Relaxed surfaces of HfPd2 (I4/mmm)

Miller indices refer to the conventional cell with roughly a = 3.4 Å, c = 8.7 Å. A slab's termination, or an adsorbate's site, needn't be the most stable one. Unless it was free, the lattice is the bulk crystal's, which may come from another functional.

A (110) slab (3 Hf and 6 Pd atoms), relaxed in RPBE:
9
Lattice="4.8911 0 0 -2.4456 4.429 0 0 0 19.8911" pbc="T T F"
Hf 0 0 7.588
Pd 2.446 1.415 7.58
Pd 0 3.014 7.58
Hf 2.446 0 9.946
Pd 0 1.401 9.946
Pd 2.446 3.028 9.946
Hf 0 0 12.303
Pd 2.446 1.415 12.311
Pd 0 3.014 12.311

A (110) slab with CO added as an adsorbate (1 C, 6 Hf, 1 O and 12 Pd atoms), relaxed in RPBE with the first 12 atoms held:
20
Lattice="2.4456 4.429 0 -7.3367 4.429 0 0 0 19.8911" pbc="T T F"
Hf 0 0 6.338
Pd -4.891 3.014 6.33
Pd 0 3.014 6.33
Hf -2.446 4.429 6.338
Pd -4.891 5.844 6.33
Pd 0 5.844 6.33
Pd 0 1.401 8.696
Pd -2.446 3.028 8.696
Hf -4.891 4.429 8.696
Hf 0 4.429 8.696
Pd -2.446 5.83 8.696
Pd -4.891 7.457 8.696
Pd -4.84 3.029 11.026
Hf -2.4 4.428 11.05
Pd 0.012 5.843 11.041
Pd 0.025 3.003 11.137
Hf -7.32 4.452 11.099
Pd -4.804 5.887 11.125
C -6.441 5.884 12.666
O -6.173 6.321 13.737

A (110) slab with CO added as an adsorbate (1 C, 6 Hf, 1 O and 12 Pd atoms), relaxed in RPBE with the first 12 atoms held:
20
Lattice="2.4456 4.429 0 -7.3367 4.429 0 0 0 19.8911" pbc="T T F"
Hf 0 0 6.338
Pd -4.891 3.014 6.33
Pd 0 3.014 6.33
Hf -2.446 4.429 6.338
Pd -4.891 5.844 6.33
Pd 0 5.844 6.33
Pd 0 1.401 8.696
Pd -2.446 3.028 8.696
Hf -4.891 4.429 8.696
Hf 0 4.429 8.696
Pd -2.446 5.83 8.696
Pd -4.891 7.457 8.696
Pd -4.915 3.033 11.015
Pd -0.061 5.833 11.017
Pd -0.118 2.939 11.139
Hf -2.481 4.412 11.063
Hf -0.003 0.07 11.179
Pd -4.924 5.846 11.173
C 1.382 2.681 12.482
O -5.367 7.914 13.219

A (110) slab with CO added as an adsorbate (1 C, 6 Hf, 1 O and 12 Pd atoms), relaxed in RPBE with the first 12 atoms held:
20
Lattice="2.4456 4.429 0 -7.3367 4.429 0 0 0 19.8911" pbc="T T F"
Hf 0 0 6.338
Pd -4.891 3.014 6.33
Pd 0 3.014 6.33
Hf -2.446 4.429 6.338
Pd -4.891 5.844 6.33
Pd 0 5.844 6.33
Pd 0 1.401 8.696
Pd -2.446 3.028 8.696
Hf -4.891 4.429 8.696
Hf 0 4.429 8.696
Pd -2.446 5.83 8.696
Pd -4.891 7.457 8.696
Hf 0 0 11.099
Pd -4.878 3.007 11.055
Pd -0.011 3.019 11.076
Hf -2.446 4.429 11.054
Pd -4.88 5.839 11.076
Pd -0.013 5.851 11.055
C 0 0 13.439
O 0 0 14.591
